Relaxed structures from a DFT study of Sc substituting for Al at the coincidence interface of Al3Sc(111) with Ta-terminated WC-type TaN(0001)

They can include metastable forms and reference structures, such as a clean host or a free molecule. Learned potentials proposed many of the starting structures, and made any amorphous part.

A slab (Al53N36Sc19Ta48), relaxed in r2SCAN with the first 36 atoms held:
156
Lattice="8.6688 5.0049 0 -8.6688 5.0049 0 0 0 36.1" pbc="T T F"
N -0.005 0.007 13.74
N -4.333 2.506 13.737
N -1.443 2.498 13.74
N 1.446 2.506 13.737
N -5.771 5.012 13.74
N -2.895 5.012 13.74
N 0.008 5.012 13.74
N 2.885 5.012 13.74
N 5.788 5.012 13.74
N -4.333 7.503 13.74
N -1.443 7.511 13.737
N 1.446 7.503 13.74
Ta -1.443 0.837 15.244
Ta 1.446 0.835 15.197
Ta -5.78 3.341 15.197
Ta -2.886 3.341 15.197
Ta -0.001 3.341 15.197
Ta 2.894 3.341 15.197
Ta 5.779 3.341 15.197
Ta -4.333 5.842 15.244
Ta -1.443 5.84 15.197
Ta 1.447 5.842 15.244
Ta 4.336 5.84 15.197
Ta 0.004 8.346 15.197
Al -1.443 2.571 17.52
Al 4.336 2.571 17.52
Al -8.611 4.976 17.52
Al -5.834 4.976 17.52
Al -2.831 4.976 17.52
Al -0.055 4.976 17.52
Al 2.948 4.976 17.52
Al 5.724 4.976 17.52
Al 1.446 7.576 17.52
Sc -4.333 2.506 17.713
Sc 1.446 2.506 17.713
Sc -1.443 7.511 17.713
Ta -1.443 0.838 6.499
Ta 1.446 0.838 6.499
Ta -5.778 3.34 6.499
Ta -2.888 3.341 6.499
Ta 0.001 3.34 6.499
Ta 2.891 3.34 6.499
Ta 5.78 3.34 6.499
Ta -4.333 5.843 6.499
Ta -1.444 5.843 6.499
Ta 1.446 5.843 6.499
Ta 4.336 5.843 6.499
Ta 0.001 8.345 6.499
N 0.001 0.004 7.973
N -4.333 2.506 7.973
N -1.443 2.506 7.973
N 1.446 2.506 7.973
N 4.336 2.506 7.973
N -5.778 5.009 7.973
N -2.888 5.009 7.973
N 0.001 5.009 7.973
N 2.891 5.009 7.973
N 5.781 5.009 7.973
N -1.443 7.511 7.973
N 1.446 7.511 7.973
Ta -1.443 0.838 9.397
Ta 1.446 0.838 9.396
Ta -5.778 3.34 9.396
Ta -2.888 3.34 9.396
Ta 0.001 3.34 9.396
Ta 2.891 3.34 9.396
Ta 5.781 3.34 9.396
Ta -4.333 5.843 9.397
Ta -1.443 5.843 9.396
Ta 1.446 5.843 9.397
Ta 4.336 5.843 9.396
Ta 0.002 8.345 9.396
N 0.001 0.004 10.852
N -4.333 2.506 10.851
N -1.443 2.505 10.852
N 1.446 2.506 10.851
N 4.336 2.505 10.852
N -5.777 5.009 10.852
N -2.889 5.009 10.852
N 0.002 5.009 10.852
N 2.89 5.009 10.852
N 5.782 5.009 10.852
N -1.443 7.511 10.851
N 1.446 7.51 10.852
Ta -1.443 0.838 12.307
Ta 1.446 0.838 12.302
Ta -5.778 3.34 12.302
Ta -2.888 3.34 12.302
Ta 0.002 3.34 12.302
Ta 2.891 3.34 12.302
Ta 5.781 3.34 12.302
Ta -4.333 5.843 12.307
Ta -1.443 5.843 12.302
Ta 1.446 5.843 12.307
Ta 4.336 5.843 12.302
Ta 0.001 8.345 12.302
Sc -1.446 0.839 19.963
Al -5.796 3.35 20.002
Al -2.872 3.353 20.003
Al -0.019 3.353 20.001
Al 2.911 3.355 19.998
Al 5.764 3.352 20.002
Al -7.225 5.817 19.997
Sc -4.334 5.843 19.961
Al -1.445 5.822 20.003
Sc 1.444 5.844 19.964
Al 4.335 5.822 20.001
Al 0.017 8.357 20.002
Sc 4.333 4.179 22.349
Al -2.888 1.676 22.373
Al -0.012 1.673 22.369
Sc -7.227 4.175 22.351
Al -4.336 4.182 22.37
Sc -1.452 4.18 22.353
Al 1.439 4.187 22.367
Al 7.22 4.178 22.364
Al -5.772 6.675 22.357
Al -2.894 6.679 22.372
Al -0.001 6.676 22.374
Al 2.885 6.681 22.366
Al -0.008 0.016 24.725
Sc -4.345 2.51 24.746
Sc 1.471 2.495 24.702
Al 4.34 2.505 24.731
Al -5.773 5.009 24.73
Al 2.88 5.013 24.725
Al 5.774 5.017 24.72
Sc -1.45 7.524 24.747
Al 1.437 7.519 24.722
Al -1.445 2.519 24.756
Al -2.892 5.012 24.75
Al -0.008 5.006 24.753
Al 1.432 0.831 27.093
Al -5.755 3.353 27.137
Al 2.895 3.365 27.094
Sc 7.181 5.795 27.07
Sc -4.359 5.861 27.098
Sc 1.47 5.91 27.069
Al 4.323 5.89 27.131
Al -2.885 8.323 27.139
Al -0.044 8.335 27.136
Al -2.935 3.341 27.191
Al -1.465 5.889 27.189
Sc 0.021 3.333 27.269
Sc 4.318 4.213 29.417
Sc 1.411 9.185 29.418
Al -2.928 1.721 29.6
Al 2.784 1.739 29.575
Al -4.404 4.15 29.614
Sc -1.533 4.232 29.616
Al 7.205 4.164 29.595
Al -0.057 6.694 29.594
Al 2.895 6.708 29.595
Al -2.895 6.761 29.614
Al -0.032 1.638 29.673
Al 1.463 4.229 29.668
